Relaxed structures: Im-3m V(110) on P63mc AlN(0001)A

11 cells of V(110) on 8 of AlN(0001)A, with [3-3-1] along [11-20]; the film is strained by +1.5% and −4.8% in the plane and +2.9% along its normal. The learned potential PET-MAD placed the film on the substrate, for up to three pairs of terminations. DFT then relaxed up to 6 Å on each side of the interface, with the rest of the substrate held and the rest of the film rigid, and the same atoms of each slab alone.

The interface (Al72N72V66), relaxed in r2SCAN+rVV10:
210
Lattice="6.2031 0 0 0 10.7442 0 0 0 48" pbc="T T F"
N 1.55 0.866 7.163
N 3.122 3.594 7.16
N 6.178 3.592 7.162
N 4.652 6.238 7.163
N 0.02 8.966 7.16
N 3.076 8.964 7.162
Al 4.651 4.475 7.609
Al 1.549 9.847 7.609
Al 0.213 1.912 7.696
Al 2.885 1.915 7.695
Al 1.548 4.227 7.695
Al 3.315 7.284 7.696
Al 5.987 7.287 7.695
Al 4.65 9.599 7.695
N 3.123 1.777 9.549
N 1.55 4.501 9.549
N 0.022 7.149 9.549
N 4.652 9.873 9.549
N 6.18 1.777 9.55
N 4.652 4.476 9.578
N 3.079 7.149 9.55
N 1.55 9.848 9.578
Al 1.55 0.866 10.124
Al 4.651 0.894 10.15
Al 3.126 3.595 10.124
Al 6.177 3.595 10.124
Al 4.652 6.238 10.124
Al 1.55 6.266 10.15
Al 0.024 8.967 10.124
Al 3.076 8.967 10.124
N 1.551 0.895 12.021
N 4.652 0.895 12.021
N 0 3.581 12.021
N 3.102 3.581 12.021
N 1.551 6.267 12.021
N 4.652 6.267 12.021
N 0 8.954 12.021
N 3.102 8.954 12.021
Al 0 1.791 12.609
Al 3.102 1.791 12.609
Al 1.551 4.477 12.609
Al 4.652 4.477 12.609
Al 0 7.163 12.609
Al 3.102 7.163 12.609
Al 1.551 9.849 12.609
Al 4.652 9.849 12.609
N 0 1.791 14.507
N 3.102 1.791 14.507
N 1.551 4.477 14.507
N 4.652 4.477 14.507
N 0 7.163 14.507
N 3.102 7.163 14.507
N 1.551 9.849 14.507
N 4.652 9.849 14.507
Al 1.551 0.895 15.095
Al 4.652 0.895 15.095
Al 0 3.581 15.095
Al 3.102 3.581 15.095
Al 1.551 6.267 15.095
Al 4.652 6.267 15.095
Al 0 8.954 15.095
Al 3.102 8.954 15.095
N 1.551 0.895 16.993
N 4.652 0.895 16.993
N 0 3.581 16.993
N 3.102 3.581 16.993
N 1.551 6.267 16.993
N 4.652 6.267 16.993
N 0 8.954 16.993
N 3.102 8.954 16.993
Al 0 1.791 17.581
Al 3.102 1.791 17.581
Al 1.551 4.477 17.581
Al 4.652 4.477 17.581
Al 0 7.163 17.581
Al 3.102 7.163 17.581
Al 1.551 9.849 17.581
Al 4.652 9.849 17.581
N 0 1.791 19.479
N 3.102 1.791 19.479
N 1.551 4.477 19.479
N 4.652 4.477 19.479
N 0 7.163 19.479
N 3.102 7.163 19.479
N 1.551 9.849 19.479
N 4.652 9.849 19.479
Al 1.551 0.895 20.067
Al 4.652 0.895 20.067
Al 0 3.581 20.067
Al 3.102 3.581 20.067
Al 1.551 6.267 20.067
Al 4.652 6.267 20.067
Al 0 8.954 20.067
Al 3.102 8.954 20.067
N 1.551 0.895 21.965
N 4.652 0.895 21.965
N 0 3.581 21.965
N 3.102 3.581 21.965
N 1.551 6.267 21.965
N 4.652 6.267 21.965
N 0 8.954 21.965
N 3.102 8.954 21.965
Al 0 1.791 22.553
Al 3.102 1.791 22.553
Al 1.551 4.477 22.553
Al 4.652 4.477 22.553
Al 0 7.163 22.553
Al 3.102 7.163 22.553
Al 1.551 9.849 22.553
Al 4.652 9.849 22.553
N 1.552 4.476 24.438
N 4.642 4.478 24.441
N 0.002 7.174 24.444
N 3.096 1.79 24.461
N 6.199 1.785 24.459
N 3.1 7.162 24.458
N 1.557 9.846 24.464
N 4.655 9.845 24.462
Al 3.095 3.584 25.046
Al 6.198 3.593 25.007
Al 1.54 6.262 25.023
Al 4.664 6.269 25.021
Al 1.549 0.889 25.051
Al 4.642 0.89 25.051
Al 0.005 8.957 25.06
Al 3.108 8.951 25.059
N 6.195 3.609 26.878
N 1.533 6.254 26.914
N 4.682 6.267 26.906
N 1.531 0.889 26.968
N 4.633 0.889 26.956
N 3.092 3.592 26.965
N 3.117 8.925 26.976
N 0.014 8.956 26.981
Al 6.173 1.833 27.472
Al 3.109 7.097 27.47
Al 3.075 1.782 27.59
Al 1.517 4.479 27.561
Al 4.671 4.495 27.552
Al 0.016 7.156 27.571
Al 1.571 9.834 27.601
Al 4.66 9.847 27.634
N 6.071 2.272 29.299
N 3.107 6.507 29.277
V 4.133 2.018 30.237
V 1.787 2.885 30.218
V 1.127 5.925 30.158
V 5.003 6.792 30.174
V 0.399 8.812 30.17
V 2.391 0.075 30.259
V 5.74 3.952 30.253
V 3.391 4.846 30.268
V 2.69 7.957 30.376
V 0.161 0.849 30.455
V 4.467 9.817 30.48
V 5.369 5.386 32.339
V 0.785 7.323 32.33
V 2.072 1.49 32.406
V 3.737 3.434 32.367
V 1.452 4.405 32.368
V 4.748 8.28 32.444
V 4.286 0.514 32.496
V 6.023 2.462 32.504
V 3.059 6.339 32.459
V 2.519 9.292 32.473
V 0.309 10.223 32.484
V 5.052 6.83 34.544
V 0.563 8.774 34.538
V 2.286 0.003 34.551
V 0.049 0.984 34.633
V 4.017 1.97 34.555
V 1.738 2.95 34.567
V 5.692 3.933 34.557
V 3.392 4.882 34.554
V 1.129 5.853 34.552
V 2.81 7.794 34.61
V 4.525 9.758 34.616
V 4.251 0.489 36.767
V 1.996 1.466 36.767
V 5.943 2.442 36.767
V 3.687 3.419 36.767
V 1.432 4.396 36.767
V 5.379 5.373 36.767
V 3.123 6.349 36.767
V 0.868 7.326 36.767
V 4.815 8.303 36.767
V 2.559 9.28 36.767
V 0.304 10.256 36.767
V 0.024 0.974 38.942
V 3.971 1.95 38.942
V 1.716 2.927 38.942
V 5.663 3.904 38.942
V 3.407 4.881 38.942
V 1.152 5.857 38.942
V 5.099 6.834 38.942
V 2.844 7.811 38.942
V 0.588 8.788 38.942
V 4.535 9.764 38.942
V 2.28 10.741 38.942
V 4.253 0.483 40.97
V 1.998 1.46 40.97
V 5.945 2.437 40.97
V 3.689 3.414 40.97
V 1.434 4.39 40.97
V 5.381 5.367 40.97
V 3.126 6.344 40.97
V 0.87 7.321 40.97
V 4.817 8.297 40.97
V 2.562 9.274 40.97
V 0.306 10.251 40.97

The strained slab of Im-3m V(110) alone (V66), relaxed in r2SCAN+rVV10:
66
Lattice="6.2031 0 0 0 10.7442 0 0 0 24" pbc="T T F"
V 6.194 0.975 6.651
V 3.937 1.951 6.651
V 1.683 2.929 6.65
V 5.63 3.905 6.651
V 3.372 4.882 6.65
V 1.119 5.858 6.65
V 5.065 6.835 6.651
V 2.809 7.812 6.65
V 0.555 8.789 6.651
V 4.501 9.766 6.65
V 2.246 10.742 6.65
V 4.22 0.487 8.709
V 1.964 1.464 8.71
V 5.912 2.441 8.709
V 3.656 3.417 8.71
V 1.4 4.394 8.71
V 5.347 5.371 8.709
V 3.091 6.347 8.71
V 0.836 7.324 8.71
V 4.783 8.301 8.709
V 2.528 9.278 8.71
V 0.272 10.254 8.709
V 2.245 -0.001 10.866
V 6.193 0.976 10.866
V 3.937 1.953 10.866
V 1.682 2.929 10.866
V 5.629 3.906 10.866
V 3.373 4.882 10.866
V 1.118 5.86 10.866
V 5.065 6.836 10.866
V 2.809 7.813 10.866
V 0.554 8.79 10.866
V 4.501 9.766 10.866
V 4.219 0.487 13.073
V 1.964 1.464 13.073
V 5.911 2.441 13.073
V 3.655 3.417 13.073
V 1.4 4.394 13.073
V 5.347 5.371 13.073
V 3.091 6.348 13.073
V 0.836 7.324 13.073
V 4.783 8.301 13.073
V 2.528 9.278 13.073
V 0.272 10.255 13.073
V 6.195 0.972 15.248
V 3.939 1.949 15.248
V 1.684 2.925 15.248
V 5.631 3.902 15.248
V 3.375 4.879 15.248
V 1.12 5.856 15.248
V 5.067 6.832 15.248
V 2.812 7.809 15.248
V 0.556 8.786 15.248
V 4.503 9.763 15.248
V 2.248 10.739 15.248
V 4.221 0.482 17.276
V 1.966 1.458 17.276
V 5.913 2.435 17.276
V 3.657 3.412 17.276
V 1.402 4.388 17.276
V 5.349 5.365 17.276
V 3.094 6.342 17.276
V 0.838 7.319 17.276
V 4.785 8.295 17.276
V 2.53 9.272 17.276
V 0.274 10.249 17.276

The interface (Al72N72V66), relaxed in r2SCAN+rVV10:
210
Lattice="6.2031 0 0 0 10.7442 0 0 0 48" pbc="T T F"
Al 4.657 2.681 6.992
Al 1.555 8.053 6.992
N 4.655 1.018 7.835
N 3.211 3.513 7.838
N 6.096 3.517 7.837
N 1.554 6.39 7.835
N 0.109 8.885 7.838
N 2.994 8.889 7.837
N 1.551 0.893 8.074
N 4.653 6.265 8.074
Al 1.553 4.474 8.238
Al 4.655 9.846 8.238
Al 0.09 1.737 8.594
Al 3.015 1.736 8.594
Al 4.652 4.574 8.593
Al 3.191 7.109 8.594
Al 6.116 7.108 8.594
Al 1.551 9.946 8.593
N 1.552 4.478 10.253
N 4.653 9.851 10.253
N 3.109 1.798 10.458
N 6.189 1.798 10.457
N 4.653 4.465 10.456
N 0.007 7.17 10.458
N 3.088 7.17 10.457
N 1.551 9.837 10.456
Al 1.548 0.896 11.009
Al 4.65 0.883 10.993
Al 0.013 3.588 10.992
Al 3.09 3.588 10.993
Al 1.549 6.255 10.993
Al 4.649 6.269 11.009
Al 3.115 8.96 10.992
Al 6.192 8.96 10.993
N 1.551 0.895 12.887
N 4.652 0.895 12.887
N 0 3.581 12.887
N 3.102 3.581 12.887
N 1.551 6.267 12.887
N 4.652 6.267 12.887
N 0 8.954 12.887
N 3.102 8.954 12.887
Al 0 1.791 13.476
Al 3.102 1.791 13.476
Al 1.551 4.477 13.476
Al 4.652 4.477 13.476
Al 0 7.163 13.476
Al 3.102 7.163 13.476
Al 1.551 9.849 13.476
Al 4.652 9.849 13.476
N 0 1.791 15.373
N 3.102 1.791 15.373
N 1.551 4.477 15.373
N 4.652 4.477 15.373
N 0 7.163 15.373
N 3.102 7.163 15.373
N 1.551 9.849 15.373
N 4.652 9.849 15.373
Al 1.551 0.895 15.961
Al 4.652 0.895 15.961
Al 0 3.581 15.961
Al 3.102 3.581 15.961
Al 1.551 6.267 15.961
Al 4.652 6.267 15.961
Al 0 8.954 15.961
Al 3.102 8.954 15.961
N 1.551 0.895 17.859
N 4.652 0.895 17.859
N 0 3.581 17.859
N 3.102 3.581 17.859
N 1.551 6.267 17.859
N 4.652 6.267 17.859
N 0 8.954 17.859
N 3.102 8.954 17.859
Al 0 1.791 18.447
Al 3.102 1.791 18.447
Al 1.551 4.477 18.447
Al 4.652 4.477 18.447
Al 0 7.163 18.447
Al 3.102 7.163 18.447
Al 1.551 9.849 18.447
Al 4.652 9.849 18.447
N 0 1.791 20.345
N 3.102 1.791 20.345
N 1.551 4.477 20.345
N 4.652 4.477 20.345
N 0 7.163 20.345
N 3.102 7.163 20.345
N 1.551 9.849 20.345
N 4.652 9.849 20.345
Al 1.551 0.895 20.933
Al 4.652 0.895 20.933
Al 0 3.581 20.933
Al 3.102 3.581 20.933
Al 1.551 6.267 20.933
Al 4.652 6.267 20.933
Al 0 8.954 20.933
Al 3.102 8.954 20.933
N 1.551 0.895 22.831
N 4.652 0.895 22.831
N 0 3.581 22.831
N 3.102 3.581 22.831
N 1.551 6.267 22.831
N 4.652 6.267 22.831
N 0 8.954 22.831
N 3.102 8.954 22.831
Al 3.102 1.788 23.415
Al 6.201 1.797 23.432
Al 1.545 4.473 23.422
Al 4.661 4.474 23.423
Al 0.003 7.164 23.413
Al 3.102 7.162 23.408
Al 1.55 9.85 23.411
Al 4.652 9.853 23.418
N 3.099 1.784 25.308
N 6.192 1.805 25.342
N 1.541 4.468 25.331
N 4.674 4.471 25.325
N 0.012 7.167 25.307
N 3.103 7.16 25.299
N 1.547 9.848 25.302
N 4.649 9.858 25.327
Al 1.544 0.894 25.905
Al 4.644 0.909 25.925
Al 3.112 3.577 25.874
Al 1.559 6.264 25.891
Al 4.66 6.271 25.889
Al 3.092 8.948 25.882
Al 0.002 8.957 25.89
Al 0.004 3.58 25.986
N 3.169 3.547 27.744
N 1.536 0.884 27.765
N 1.565 6.266 27.795
N 4.673 6.286 27.75
N 3.064 8.932 27.781
N 0.011 8.961 27.792
N 4.635 0.917 27.854
N 0.031 3.583 27.973
Al 0.011 7.166 28.411
V 4.621 9.829 28.373
Al 3.03 1.786 28.491
V 1.699 4.488 28.481
Al 4.644 4.541 28.507
Al 3.126 7.138 28.452
Al 1.551 9.866 28.464
Al 0.034 1.728 28.566
V 4.52 0.296 30.41
V 0.371 3.802 30.371
V 3.018 8.809 30.544
V 6.193 8.999 30.51
V 1.464 6.441 30.563
V 4.746 6.687 30.566
V 1.389 0.669 30.693
V 3.4 4.718 30.831
V 2.795 2.716 30.946
V 5.459 2.798 32.406
V 0.679 7.734 32.544
V 4.553 8.758 32.509
V 1.253 4.801 32.605
V 2.999 6.794 32.617
V 2.171 9.791 32.598
V 6.082 10.687 32.617
V 3.78 0.917 32.703
V 5.26 5.697 32.656
V 1.485 1.956 32.831
V 3.442 3.829 33.111
V 5.882 1.399 34.796
V 5.424 4.373 34.796
V 0.908 6.363 34.779
V 4.858 7.289 34.829
V 2.595 8.291 34.783
V 0.258 9.181 34.806
V 4.226 10.2 34.803
V 1.905 0.362 34.873
V 3.634 2.327 34.913
V 1.396 3.379 34.895
V 3.165 5.414 34.923
V 3.966 0.937 37.027
V 1.71 1.914 37.027
V 5.658 2.89 37.027
V 3.402 3.867 37.027
V 1.147 4.844 37.027
V 5.094 5.821 37.027
V 2.838 6.798 37.027
V 0.583 7.774 37.027
V 4.53 8.751 37.027
V 2.274 9.728 37.027
V 0.019 10.704 37.027
V 1.994 0.445 39.203
V 5.942 1.422 39.203
V 3.686 2.399 39.203
V 1.43 3.375 39.203
V 5.378 4.352 39.203
V 3.122 5.329 39.203
V 0.867 6.306 39.203
V 4.814 7.282 39.203
V 2.558 8.259 39.203
V 0.303 9.236 39.203
V 4.25 10.213 39.203
V 3.968 0.931 41.23
V 1.713 1.908 41.23
V 5.66 2.885 41.23
V 3.404 3.862 41.23
V 1.149 4.838 41.23
V 5.096 5.815 41.23
V 2.84 6.792 41.23
V 0.585 7.769 41.23
V 4.532 8.745 41.23
V 2.276 9.722 41.23
V 0.021 10.699 41.23
